Relaxed structures from a DFT study of these cases:
- a single Ru adatom on α-cristobalite SiO2(101) with 4.9 single silanols per nm²
- a 2-atom Ru cluster on α-cristobalite SiO2(101) with 4.9 single silanols per nm²
- a 3-atom Ru cluster on α-cristobalite SiO2(101) with 4.9 single silanols per nm²
- a 4-atom Ru cluster on α-cristobalite SiO2(101) with 4.9 single silanols per nm²
- a 5-atom Ru cluster on α-cristobalite SiO2(101) with 4.9 single silanols per nm²
- a 6-atom Ru cluster on α-cristobalite SiO2(101) with 4.9 single silanols per nm²

They can include metastable forms and reference structures, such as a clean host or a free molecule. Learned potentials proposed many of the starting structures, and made any amorphous part.

A slab (H16O64RuSi32, net moment 4 μB), relaxed in r2SCAN+rVV10 with the first 40 atoms held:
113
Lattice="12.8567 0 0 -2.0524 12.6918 0 0 0 26.8" pbc="T T F"
H 7.08 2.814 2
H 3.353 5.987 2
H -0.375 9.16 2
H 8.755 12.333 2
H 1.73 0.184 2.474
H 10.859 3.357 2.474
H 7.132 6.53 2.474
H 3.405 9.703 2.474
O 5.86 1.102 3.332
O 2.133 4.275 3.332
O 11.262 7.448 3.332
O 7.535 10.621 3.332
Si 6.589 2.542 3.355
Si 2.862 5.715 3.355
Si -0.866 8.888 3.355
Si 8.264 12.061 3.355
Si 2.254 0.294 3.843
O 9.267 0.518 3.774
Si 11.383 3.467 3.843
O 5.539 3.691 3.774
Si 7.656 6.64 3.843
O 1.812 6.864 3.774
Si 3.929 9.813 3.843
O 10.941 10.037 3.774
O 0 2.816 3.898
O 9.129 5.989 3.898
O 5.402 9.162 3.898
O 1.675 12.335 3.898
Si 5.232 0.017 4.345
O 2.383 1.84 4.29
Si 1.505 3.19 4.345
O 11.512 5.013 4.29
Si 10.634 6.363 4.345
O 7.785 8.186 4.29
Si 6.907 9.536 4.345
O 4.058 11.359 4.29
O 7.806 2.578 4.414
O 4.078 5.75 4.414
O 0.351 8.923 4.414
O 9.48 12.096 4.414
Si 9.108 1.721 4.846
Si 10.775 11.237 4.85
O 10.408 2.678 4.864
Si 5.377 4.89 4.854
O 6.678 5.848 4.865
Si 1.651 8.067 4.857
O 2.956 9.019 4.864
O -0.774 12.188 4.865
O 5.276 0.641 5.832
O 1.529 3.829 5.827
O 10.661 7.011 5.821
O 6.904 10.176 5.828
O 8.935 1.137 6.341
O 5.192 4.3 6.348
O 10.531 10.658 6.336
O 1.465 7.517 6.366
O 9.181 5.364 7.224
O 1.754 11.674 7.237
Si 4.605 0.388 7.275
O 0.11 2.152 7.256
Si 0.881 3.576 7.28
Si 9.987 6.767 7.26
O 5.494 8.519 7.293
Si 6.271 9.941 7.289
O 3.592 1.604 7.594
O -0.14 4.779 7.627
O 8.978 7.979 7.602
O 5.253 11.142 7.655
Si 9.44 1.382 7.859
Si 5.677 4.496 7.882
Si 1.933 7.711 7.907
Si 11.069 10.841 7.852
O -0.32 10.192 7.979
O 10.895 0.742 8.119
O 7.156 3.897 8.12
O 3.407 7.092 8.135
O 9.57 2.951 8.204
O 5.784 6.067 8.245
O -1.64 12.402 8.237
O 2.053 9.271 8.324
O 5.76 0.405 8.414
Si 12.448 1.094 8.377
O 2.052 3.595 8.398
Si 8.698 4.302 8.355
O 11.146 6.765 8.388
Si 4.956 7.44 8.376
O 7.454 9.979 8.386
Si 1.185 10.642 8.358
O 8.363 0.65 8.818
Si 3.363 2.712 8.754
O 4.637 3.709 8.84
Si -0.386 5.914 8.758
O 0.884 6.91 8.841
Si 8.757 9.098 8.753
O 10.047 10.069 8.844
Si 5.075 12.306 8.76
O 8.918 4.956 9.829
O 1.285 11.389 9.795
O -0.196 1.74 9.854
O 5.164 8.06 9.882
H 0.703 1.692 10.207
O 3.029 1.966 10.16
H 9.821 4.914 10.174
O -0.755 5.226 10.186
H 6.079 8.153 10.19
O 8.37 8.389 10.167
O 4.966 11.577 10.222
H 3.332 1.054 10.258
H 8.816 7.57 10.404
H -0.261 4.448 10.459
H 1.797 10.875 10.484
Ru 3.665 9.583 11.046
H 5.162 12.102 11.003

A slab (H16O64RuSi32, net moment 4 μB), relaxed in r2SCAN+rVV10 with the first 40 atoms held:
113
Lattice="12.8567 0 0 -2.0524 12.6918 0 0 0 26.8" pbc="T T F"
H 7.08 2.814 2
H 3.353 5.987 2
H -0.375 9.16 2
H 8.755 12.333 2
H 1.73 0.184 2.474
H 10.859 3.357 2.474
H 7.132 6.53 2.474
H 3.405 9.703 2.474
O 5.86 1.102 3.332
O 2.133 4.275 3.332
O 11.262 7.448 3.332
O 7.535 10.621 3.332
Si 6.589 2.542 3.355
Si 2.862 5.715 3.355
Si -0.866 8.888 3.355
Si 8.264 12.061 3.355
Si 2.254 0.294 3.843
O 9.267 0.518 3.774
Si 11.383 3.467 3.843
O 5.539 3.691 3.774
Si 7.656 6.64 3.843
O 1.812 6.864 3.774
Si 3.929 9.813 3.843
O 10.941 10.037 3.774
O 0 2.816 3.898
O 9.129 5.989 3.898
O 5.402 9.162 3.898
O 1.675 12.335 3.898
Si 5.232 0.017 4.345
O 2.383 1.84 4.29
Si 1.505 3.19 4.345
O 11.512 5.013 4.29
Si 10.634 6.363 4.345
O 7.785 8.186 4.29
Si 6.907 9.536 4.345
O 4.058 11.359 4.29
O 7.806 2.578 4.414
O 4.078 5.75 4.414
O 0.351 8.923 4.414
O 9.48 12.096 4.414
Si 10.776 11.237 4.848
Si 9.108 1.72 4.853
O 10.409 2.677 4.865
Si 5.378 4.892 4.858
O 6.68 5.848 4.864
Si 1.65 8.064 4.852
O 2.951 9.023 4.866
O -0.772 12.186 4.868
O 5.223 0.625 5.847
O 1.523 3.85 5.812
O 10.665 7.011 5.821
O 6.946 10.184 5.819
O 1.459 7.485 6.348
O 10.539 10.65 6.333
O 8.941 1.145 6.355
O 5.195 4.332 6.363
O 9.226 5.332 7.228
O 5.481 8.515 7.214
Si 4.61 0.433 7.328
O 0.16 2.141 7.251
Si 0.885 3.59 7.266
Si 10.001 6.753 7.263
Si 6.278 9.925 7.257
O 1.765 11.711 7.386
O -0.172 4.764 7.612
O 8.974 7.951 7.604
O 5.262 11.135 7.593
O 3.621 1.651 7.688
Si 9.454 1.358 7.88
Si 5.69 4.544 7.895
Si 1.945 7.675 7.881
Si 11.053 10.832 7.854
O -0.34 10.163 8.016
O 10.929 0.756 8.114
O 7.162 3.924 8.117
O 3.426 7.081 8.105
O -1.629 12.387 8.243
O 9.546 2.922 8.262
O 5.819 6.114 8.267
O 2.047 9.239 8.281
O 5.819 0.44 8.412
Si 12.483 1.098 8.38
O 2.063 3.672 8.362
Si 8.708 4.296 8.37
O 11.163 6.777 8.39
Si 4.966 7.479 8.358
O 7.43 9.938 8.39
Si 1.172 10.589 8.381
Si 5.094 12.266 8.737
O 8.417 0.558 8.831
Si 3.359 2.807 8.808
Si -0.382 5.9 8.75
O 0.905 6.88 8.83
Si 8.745 9.069 8.755
O 10.021 10.064 8.837
O 4.649 3.784 8.867
O 8.925 4.987 9.83
O 5.157 8.203 9.81
O -0.14 1.745 9.85
O 1.283 11.228 9.886
H 0.774 1.756 10.174
O 2.924 2.187 10.235
H 9.813 4.904 10.203
O -0.742 5.219 10.183
H 6.038 8.129 10.201
O 8.396 8.355 10.174
H 4.926 10.565 10.217
O 4.844 11.528 10.179
H 8.778 7.488 10.347
H -0.249 4.439 10.456
H 0.778 10.83 10.601
H 3.547 1.55 10.689
Ru 2.962 12.549 11.313

A slab (H16O64RuSi32, net moment 2 μB), relaxed in r2SCAN+rVV10 with the first 40 atoms held:
113
Lattice="12.8567 0 0 -2.0524 12.6918 0 0 0 26.8" pbc="T T F"
H 7.08 2.814 2
H 3.353 5.987 2
H -0.375 9.16 2
H 8.755 12.333 2
H 1.73 0.184 2.474
H 10.859 3.357 2.474
H 7.132 6.53 2.474
H 3.405 9.703 2.474
O 5.86 1.102 3.332
O 2.133 4.275 3.332
O 11.262 7.448 3.332
O 7.535 10.621 3.332
Si 6.589 2.542 3.355
Si 2.862 5.715 3.355
Si -0.866 8.888 3.355
Si 8.264 12.061 3.355
Si 2.254 0.294 3.843
O 9.267 0.518 3.774
Si 11.383 3.467 3.843
O 5.539 3.691 3.774
Si 7.656 6.64 3.843
O 1.812 6.864 3.774
Si 3.929 9.813 3.843
O 10.941 10.037 3.774
O 0 2.816 3.898
O 9.129 5.989 3.898
O 5.402 9.162 3.898
O 1.675 12.335 3.898
Si 5.232 0.017 4.345
O 2.383 1.84 4.29
Si 1.505 3.19 4.345
O 11.512 5.013 4.29
Si 10.634 6.363 4.345
O 7.785 8.186 4.29
Si 6.907 9.536 4.345
O 4.058 11.359 4.29
O 7.806 2.578 4.414
O 4.078 5.75 4.414
O 0.351 8.923 4.414
O 9.48 12.096 4.414
Si 9.1 1.717 4.846
Si 5.378 4.892 4.85
O 10.405 2.672 4.87
O 6.682 5.846 4.866
Si 1.654 8.066 4.852
O 2.953 9.024 4.862
Si 10.78 11.238 4.856
O -0.774 12.195 4.863
O 5.229 0.689 5.822
O 1.455 3.838 5.805
O 10.692 6.983 5.841
O 6.965 10.19 5.815
O 8.848 1.127 6.325
O 5.203 4.31 6.352
O 1.508 7.49 6.357
O 10.616 10.654 6.354
O 5.62 8.447 7.215
Si 4.676 0.408 7.309
Si 0.957 3.629 7.324
O 9.396 5.285 7.339
Si 10.116 6.732 7.323
Si 6.347 9.891 7.268
O 1.849 11.684 7.274
O 0.276 2.179 7.47
O -0.082 4.833 7.645
O 5.291 11.045 7.647
O 9.061 7.899 7.684
O 10.972 0.627 7.788
Si 9.488 1.244 7.805
O 3.651 1.562 7.809
Si 5.81 4.495 7.843
Si 2.065 7.711 7.864
Si -1.705 10.85 7.874
O 7.278 3.844 7.968
O 2.353 3.844 8.137
O 3.532 7.071 8.069
O -0.226 10.222 8.054
O 2.192 9.274 8.233
O 9.62 2.794 8.256
Si 8.809 4.178 8.349
O 5.926 6.048 8.252
O -1.587 12.4 8.285
O 5.907 0.434 8.355
Si 12.417 1.051 8.41
Si 5.078 7.421 8.351
O 7.527 9.928 8.373
Si 1.304 10.617 8.369
O 11.282 6.781 8.45
Si 3.484 2.867 8.734
O 8.509 0.441 8.819
Si -0.216 5.961 8.794
Si 8.84 9.08 8.773
O 10.134 10.039 8.841
Si 5.126 12.214 8.756
O 4.854 3.692 8.879
O 1.027 6.975 8.861
O 8.995 4.815 9.848
O 5.28 8.099 9.818
O 12.234 1.524 9.929
O 1.447 11.256 9.857
H -0.105 2.368 10.216
O 2.899 2.488 10.237
H 6.18 8.069 10.17
O 8.456 8.444 10.225
H 2.339 11.272 10.227
O 4.741 11.566 10.199
O -0.406 5.326 10.317
H 5.139 10.72 10.424
H 2.796 1.571 10.513
Ru 1.244 3.949 10.457
H 8.67 4.281 10.578
H 11.578 4.998 10.566
H 9.036 7.768 10.583

A slab (H16O64RuSi32, net moment 2 μB), relaxed in r2SCAN+rVV10 with the first 40 atoms held:
113
Lattice="12.8567 0 0 -2.0524 12.6918 0 0 0 26.8" pbc="T T F"
H 7.08 2.814 2
H 3.353 5.987 2
H -0.375 9.16 2
H 8.755 12.333 2
H 1.73 0.184 2.474
H 10.859 3.357 2.474
H 7.132 6.53 2.474
H 3.405 9.703 2.474
O 5.86 1.102 3.332
O 2.133 4.275 3.332
O 11.262 7.448 3.332
O 7.535 10.621 3.332
Si 6.589 2.542 3.355
Si 2.862 5.715 3.355
Si -0.866 8.888 3.355
Si 8.264 12.061 3.355
Si 2.254 0.294 3.843
O 9.267 0.518 3.774
Si 11.383 3.467 3.843
O 5.539 3.691 3.774
Si 7.656 6.64 3.843
O 1.812 6.864 3.774
Si 3.929 9.813 3.843
O 10.941 10.037 3.774
O 0 2.816 3.898
O 9.129 5.989 3.898
O 5.402 9.162 3.898
O 1.675 12.335 3.898
Si 5.232 0.017 4.345
O 2.383 1.84 4.29
Si 1.505 3.19 4.345
O 11.512 5.013 4.29
Si 10.634 6.363 4.345
O 7.785 8.186 4.29
Si 6.907 9.536 4.345
O 4.058 11.359 4.29
O 7.806 2.578 4.414
O 4.078 5.75 4.414
O 0.351 8.923 4.414
O 9.48 12.096 4.414
Si 5.381 4.896 4.846
Si 10.772 11.226 4.843
Si 9.105 1.72 4.857
O 10.411 2.671 4.864
O 6.681 5.851 4.859
Si 1.653 8.069 4.85
O 2.952 9.026 4.86
O -0.782 12.187 4.866
O 5.215 0.65 5.832
O 1.511 3.782 5.85
O 10.675 7.009 5.822
O 6.951 10.213 5.805
O 5.206 4.336 6.343
O 10.536 10.532 6.279
O 8.918 1.174 6.37
O 1.491 7.517 6.361
O 9.251 5.339 7.24
O 5.433 8.621 7.206
Si 6.267 10.004 7.242
Si 4.583 0.532 7.314
Si 0.902 3.663 7.336
Si 10.01 6.767 7.265
O 1.679 11.842 7.387
O 0.01 2.309 7.462
O 3.665 1.811 7.642
O -0.07 4.929 7.604
O 8.968 7.956 7.594
O 5.284 11.235 7.568
Si 11.05 10.787 7.79
Si 9.383 1.376 7.91
Si 5.702 4.636 7.855
Si 1.985 7.802 7.878
O -1.712 12.399 7.93
O -0.326 10.158 7.96
O 7.153 3.975 8.106
O 5.873 6.218 8.139
O 10.85 0.745 8.157
O 3.439 7.168 8.158
O 2.108 9.382 8.202
Si 12.413 1.046 8.337
O 9.52 2.937 8.306
Si 4.994 7.553 8.345
O 5.777 0.501 8.399
Si 8.695 4.323 8.378
O 11.158 6.801 8.407
O 7.426 9.973 8.371
Si 1.149 10.677 8.363
O 2.051 3.671 8.458
Si 8.732 9.09 8.727
Si 3.439 2.895 8.847
O 4.627 3.994 8.848
Si -0.315 6.04 8.754
O 10.018 10.072 8.806
Si 5.019 12.306 8.756
O 8.347 0.606 8.877
O 0.913 7.083 8.858
O 8.891 5.032 9.836
O 5.251 8.208 9.814
O -0.021 1.22 9.935
O 1.224 11.133 9.958
H 6.161 8.164 10.14
O 8.37 8.377 10.146
O 4.665 11.532 10.14
O -0.539 5.303 10.194
Ru -0.426 12.468 10.176
H 0.061 2.091 10.334
O 3.391 2.285 10.324
H 9.742 4.897 10.268
H 8.739 7.501 10.306
H 5.032 10.651 10.271
H 2.881 1.394 10.396
H 2.084 11.287 10.375
H 0.133 5.445 10.864

A slab (H16O64RuSi32, net moment 2 μB), relaxed in r2SCAN+rVV10 with the first 40 atoms held:
113
Lattice="12.8567 0 0 -2.0524 12.6918 0 0 0 26.8" pbc="T T F"
H 7.08 2.814 2
H 3.353 5.987 2
H -0.375 9.16 2
H 8.755 12.333 2
H 1.73 0.184 2.474
H 10.859 3.357 2.474
H 7.132 6.53 2.474
H 3.405 9.703 2.474
O 5.86 1.102 3.332
O 2.133 4.275 3.332
O 11.262 7.448 3.332
O 7.535 10.621 3.332
Si 6.589 2.542 3.355
Si 2.862 5.715 3.355
Si -0.866 8.888 3.355
Si 8.264 12.061 3.355
Si 2.254 0.294 3.843
O 9.267 0.518 3.774
Si 11.383 3.467 3.843
O 5.539 3.691 3.774
Si 7.656 6.64 3.843
O 1.812 6.864 3.774
Si 3.929 9.813 3.843
O 10.941 10.037 3.774
O 0 2.816 3.898
O 9.129 5.989 3.898
O 5.402 9.162 3.898
O 1.675 12.335 3.898
Si 5.232 0.017 4.345
O 2.383 1.84 4.29
Si 1.505 3.19 4.345
O 11.512 5.013 4.29
Si 10.634 6.363 4.345
O 7.785 8.186 4.29
Si 6.907 9.536 4.345
O 4.058 11.359 4.29
O 7.806 2.578 4.414
O 4.078 5.75 4.414
O 0.351 8.923 4.414
O 9.48 12.096 4.414
Si 1.653 8.068 4.848
Si 10.78 11.233 4.843
Si 9.108 1.717 4.856
O 10.407 2.676 4.863
Si 5.378 4.894 4.853
O 6.68 5.848 4.863
O 2.951 9.027 4.859
O -0.78 12.197 4.864
O 5.248 0.68 5.815
O 1.492 3.808 5.844
O 10.633 7.01 5.82
O 6.917 10.196 5.817
O 1.488 7.495 6.344
O 10.595 10.587 6.31
O 8.962 1.12 6.354
O 5.18 4.332 6.356
Si 4.533 0.506 7.244
O 1.626 11.826 7.237
O -0.065 2.317 7.341
Si 0.783 3.708 7.29
O 9.123 5.441 7.29
Si 9.947 6.836 7.267
O 5.416 8.597 7.25
Si 6.222 10.001 7.254
O 3.559 1.764 7.533
O -0.123 5.01 7.565
O 8.943 8.075 7.55
O 5.219 11.232 7.557
Si 11.047 10.882 7.833
Si 9.358 1.4 7.903
Si 5.632 4.593 7.891
Si 1.929 7.807 7.871
O -1.708 12.483 8.026
O 2.086 9.396 8.128
O 9.46 2.979 8.178
O 7.089 3.974 8.177
O 5.751 6.165 8.224
O 3.377 7.176 8.196
O -0.345 10.308 8.167
O 10.816 0.799 8.286
O 5.676 0.493 8.392
Si 12.38 1.13 8.358
Si 8.643 4.352 8.396
O 11.097 6.895 8.395
Si 4.931 7.544 8.392
O 7.373 10.028 8.392
Si 1.202 10.723 8.354
O 1.927 3.646 8.452
Si 3.301 2.829 8.726
Si 8.707 9.171 8.721
Si 4.958 12.328 8.724
O 8.267 0.649 8.832
O 4.546 3.848 8.842
Si -0.402 6.088 8.781
O 0.825 7.148 8.831
O 9.97 10.183 8.815
O 1.453 11.348 9.835
O 0.048 1.474 9.913
O 8.895 4.956 9.882
O 5.204 8.208 9.854
H 0.984 1.256 10.088
O 2.97 2.03 10.115
O 8.368 8.44 10.135
O 4.605 11.582 10.127
O -0.597 5.386 10.202
H 6.115 8.157 10.175
H 2.364 11.303 10.159
H 9.747 4.741 10.288
H 5.029 10.738 10.314
H 3.573 1.331 10.388
Ru -0.342 3.484 10.376
H 8.867 7.652 10.373
H 11.072 3.174 10.924

A slab (H16O64RuSi32, net moment 2 μB), relaxed in PBEsol with the first 40 atoms held:
113
Lattice="12.8567 0 0 -2.0524 12.6918 0 0 0 26.8" pbc="T T F"
H 7.08 2.814 2
H 3.353 5.987 2
H -0.375 9.16 2
H 8.755 12.333 2
H 1.73 0.184 2.474
H 10.859 3.357 2.474
H 7.132 6.53 2.474
H 3.405 9.703 2.474
O 5.86 1.102 3.332
O 2.133 4.275 3.332
O 11.262 7.448 3.332
O 7.535 10.621 3.332
Si 6.589 2.542 3.355
Si 2.862 5.715 3.355
Si -0.866 8.888 3.355
Si 8.264 12.061 3.355
Si 2.254 0.294 3.843
O 9.267 0.518 3.774
Si 11.383 3.467 3.843
O 5.539 3.691 3.774
Si 7.656 6.64 3.843
O 1.812 6.864 3.774
Si 3.929 9.813 3.843
O 10.941 10.037 3.774
O 0 2.816 3.898
O 9.129 5.989 3.898
O 5.402 9.162 3.898
O 1.675 12.335 3.898
Si 5.232 0.017 4.345
O 2.383 1.84 4.29
Si 1.505 3.19 4.345
O 11.512 5.013 4.29
Si 10.634 6.363 4.345
O 7.785 8.186 4.29
Si 6.907 9.536 4.345
O 4.058 11.359 4.29
O 7.806 2.578 4.414
O 4.078 5.75 4.414
O 0.351 8.923 4.414
O 9.48 12.096 4.414
Si 9.103 1.716 4.86
O 10.411 2.673 4.887
Si 5.382 4.893 4.862
O 6.69 5.848 4.884
Si 1.658 8.065 4.864
O 2.959 9.028 4.878
Si 10.783 11.236 4.872
O -0.768 12.195 4.879
O 5.22 0.687 5.834
O 1.454 3.812 5.823
O 6.974 10.203 5.815
O 10.686 6.98 5.851
O 8.838 1.139 6.352
O 5.211 4.335 6.385
O 1.523 7.494 6.38
O 10.623 10.658 6.384
O 5.609 8.455 7.208
Si 4.649 0.426 7.327
Si 10.124 6.737 7.348
Si 6.336 9.906 7.264
O 1.788 11.717 7.306
Si 0.918 3.647 7.351
O 9.398 5.285 7.389
O 0.241 2.183 7.488
O -0.127 4.886 7.567
O 5.262 11.062 7.619
O 9.052 7.903 7.699
O 10.945 0.616 7.847
O 3.637 1.609 7.816
Si 9.46 1.243 7.851
Si 5.805 4.535 7.888
Si 2.062 7.737 7.899
Si -1.723 10.863 7.922
O 7.267 3.866 8.045
O 2.343 3.924 8.139
O -0.247 10.227 8.15
O 3.533 7.104 8.153
O 9.602 2.79 8.331
O 5.933 6.088 8.315
O 2.191 9.307 8.256
O -1.603 12.416 8.339
O 5.875 0.447 8.389
Si 8.807 4.191 8.418
Si 5.086 7.472 8.399
O 7.51 9.961 8.382
Si 1.29 10.645 8.431
Si 12.391 1.069 8.466
O 11.288 6.806 8.482
Si 3.464 2.92 8.736
Si -0.206 5.952 8.794
Si 8.812 9.084 8.791
Si 5.089 12.197 8.77
O 8.471 0.434 8.865
O 4.837 3.738 8.932
O 1.019 7 8.901
O 10.105 10.049 8.892
O 5.34 8.2 9.845
O 9.02 4.833 9.923
O 1.491 11.274 9.923
O 12.236 1.555 9.99
H 6.28 8.202 10.136
H -0.114 2.463 10.204
O 2.813 2.571 10.236
O 8.369 8.43 10.233
H 2.422 11.318 10.224
O 4.685 11.483 10.188
Ru 1.173 3.98 10.318
O -0.452 5.297 10.317
H 4.985 10.56 10.296
H 2.686 1.654 10.537
H 11.516 4.953 10.539
H 8.865 7.647 10.524
H 8.684 4.285 10.652

A slab (H16O64RuSi32, net moment 2 μB), relaxed in rev-vdW-DF2 with the first 40 atoms held:
113
Lattice="12.8567 0 0 -2.0524 12.6918 0 0 0 26.8" pbc="T T F"
H 7.08 2.814 2
H 3.353 5.987 2
H -0.375 9.16 2
H 8.755 12.333 2
H 1.73 0.184 2.474
H 10.859 3.357 2.474
H 7.132 6.53 2.474
H 3.405 9.703 2.474
O 5.86 1.102 3.332
O 2.133 4.275 3.332
O 11.262 7.448 3.332
O 7.535 10.621 3.332
Si 6.589 2.542 3.355
Si 2.862 5.715 3.355
Si -0.866 8.888 3.355
Si 8.264 12.061 3.355
Si 2.254 0.294 3.843
O 9.267 0.518 3.774
Si 11.383 3.467 3.843
O 5.539 3.691 3.774
Si 7.656 6.64 3.843
O 1.812 6.864 3.774
Si 3.929 9.813 3.843
O 10.941 10.037 3.774
O 0 2.816 3.898
O 9.129 5.989 3.898
O 5.402 9.162 3.898
O 1.675 12.335 3.898
Si 5.232 0.017 4.345
O 2.383 1.84 4.29
Si 1.505 3.19 4.345
O 11.512 5.013 4.29
Si 10.634 6.363 4.345
O 7.785 8.186 4.29
Si 6.907 9.536 4.345
O 4.058 11.359 4.29
O 7.806 2.578 4.414
O 4.078 5.75 4.414
O 0.351 8.923 4.414
O 9.48 12.096 4.414
Si 9.101 1.713 4.865
O 10.413 2.673 4.896
Si 5.379 4.888 4.869
O 6.69 5.846 4.893
Si 1.655 8.062 4.871
O 2.962 9.025 4.889
Si 10.781 11.234 4.876
O -0.767 12.196 4.89
O 5.227 0.697 5.832
O 1.46 3.84 5.818
O 6.965 10.198 5.825
O 10.692 6.988 5.853
O 8.834 1.114 6.35
O 5.196 4.301 6.38
O 1.498 7.479 6.384
O 10.606 10.636 6.379
O 5.624 8.432 7.236
Si 4.665 0.411 7.327
Si 0.945 3.625 7.341
Si 10.111 6.729 7.343
Si 6.341 9.892 7.284
O 1.847 11.672 7.293
O 9.398 5.267 7.361
O 0.273 2.159 7.486
O -0.113 4.829 7.657
O 9.034 7.892 7.702
O 5.261 11.043 7.659
O 10.976 0.578 7.807
Si 9.491 1.219 7.837
O 3.618 1.562 7.825
Si 5.817 4.478 7.878
Si 2.073 7.696 7.898
Si -1.698 10.827 7.907
O 7.285 3.801 8.001
O 3.54 7.03 8.098
O -0.217 10.174 8.078
O 2.338 3.867 8.179
O 9.651 2.774 8.3
O 5.96 6.035 8.303
O 2.229 9.264 8.28
O -1.556 12.383 8.326
O 5.896 0.457 8.389
Si 12.419 1.028 8.447
Si 8.82 4.158 8.39
Si 5.089 7.408 8.392
O 7.521 9.952 8.404
Si 1.312 10.602 8.408
O 11.273 6.796 8.488
Si 3.467 2.867 8.771
Si -0.225 5.951 8.831
Si 8.825 9.072 8.81
Si 5.106 12.206 8.791
O 8.508 0.422 8.87
O 4.853 3.681 8.929
O 1.028 6.968 8.912
O 10.138 10.02 8.893
O 9.003 4.805 9.902
O 5.28 8.102 9.866
O 1.442 11.255 9.904
O 12.223 1.506 9.972
H 6.191 8.072 10.22
O 4.697 11.542 10.234
H -0.109 2.363 10.261
O 2.868 2.483 10.285
O 8.414 8.427 10.265
H 2.344 11.275 10.276
O -0.433 5.301 10.36
H 5.072 10.667 10.438
Ru 1.222 3.942 10.503
H 2.755 1.554 10.552
H 8.671 4.259 10.634
H 11.534 4.975 10.597
H 8.98 7.717 10.611

A slab (H16O64Ru2Si32, net moment 4 μB), relaxed in r2SCAN+rVV10 with the first 40 atoms held:
114
Lattice="12.8567 0 0 -2.0524 12.6918 0 0 0 26.8" pbc="T T F"
H 7.08 2.814 2
H 3.353 5.987 2
H -0.375 9.16 2
H 8.755 12.333 2
H 1.73 0.184 2.474
H 10.859 3.357 2.474
H 7.132 6.53 2.474
H 3.405 9.703 2.474
O 5.86 1.102 3.332
O 2.133 4.275 3.332
O 11.262 7.448 3.332
O 7.535 10.621 3.332
Si 6.589 2.542 3.355
Si 2.862 5.715 3.355
Si -0.866 8.888 3.355
Si 8.264 12.061 3.355
Si 2.254 0.294 3.843
O 9.267 0.518 3.774
Si 11.383 3.467 3.843
O 5.539 3.691 3.774
Si 7.656 6.64 3.843
O 1.812 6.864 3.774
Si 3.929 9.813 3.843
O 10.941 10.037 3.774
O 0 2.816 3.898
O 9.129 5.989 3.898
O 5.402 9.162 3.898
O 1.675 12.335 3.898
Si 5.232 0.017 4.345
O 2.383 1.84 4.29
Si 1.505 3.19 4.345
O 11.512 5.013 4.29
Si 10.634 6.363 4.345
O 7.785 8.186 4.29
Si 6.907 9.536 4.345
O 4.058 11.359 4.29
O 7.806 2.578 4.414
O 4.078 5.75 4.414
O 0.351 8.923 4.414
O 9.48 12.096 4.414
Si 5.371 4.89 4.848
Si 1.654 8.067 4.849
Si 9.104 1.719 4.855
O 10.408 2.675 4.863
O 6.68 5.839 4.866
O 2.954 9.023 4.864
Si 10.78 11.24 4.856
O -0.774 12.194 4.862
O 5.265 0.663 5.821
O 1.54 3.839 5.82
O 10.625 6.974 5.842
O 6.937 10.178 5.823
O 5.107 4.301 6.325
O 8.921 1.151 6.356
O 1.486 7.488 6.35
O 10.606 10.683 6.364
O 0.114 2.138 7.21
O 1.791 11.663 7.226
Si 4.613 0.395 7.266
Si 0.897 3.551 7.261
Si 10.005 6.746 7.316
O 5.559 8.471 7.251
Si 6.301 9.91 7.277
O 9.24 5.327 7.364
O 3.58 1.583 7.618
O -0.139 4.742 7.625
O 5.257 11.094 7.624
O 9.019 7.961 7.694
Si 5.668 4.463 7.833
Si 9.407 1.342 7.892
O 7.13 3.795 7.909
Si 2.012 7.698 7.869
Si -1.753 10.879 7.897
O 10.89 0.74 8.103
O 3.478 7.081 8.103
O -0.278 10.265 8.115
O 5.833 6.02 8.224
O 9.514 2.897 8.307
O 2.103 9.256 8.262
O -1.638 12.443 8.296
O 5.779 0.414 8.385
Si 12.429 1.124 8.363
O 2.054 3.586 8.386
Si 8.607 4.236 8.394
O 11.228 6.769 8.387
Si 5.036 7.414 8.37
O 7.471 9.96 8.388
Si 1.268 10.634 8.369
Si -0.303 5.922 8.703
O 8.376 0.522 8.831
Si 3.366 2.714 8.759
O 4.647 3.695 8.829
O 0.968 6.898 8.822
Si 8.785 9.115 8.816
Si 5.04 12.236 8.754
O 10.07 10.098 8.857
O -0.23 1.87 9.805
O 5.256 8.052 9.848
O 1.488 11.314 9.832
O 8.468 4.814 9.887
H 0.654 1.794 10.19
O 3.001 2.019 10.183
O -0.498 5.215 10.194
H 6.156 8.003 10.201
H 2.39 11.265 10.18
O 4.672 11.552 10.185
H -0.501 4.248 10.264
O 8.404 8.504 10.263
H 3.405 1.168 10.384
H 9.208 5.114 10.45
H 5.154 10.76 10.443
H 9.044 7.976 10.785
Ru 11.647 6.474 11.811
Ru 9.7 6.245 12.609
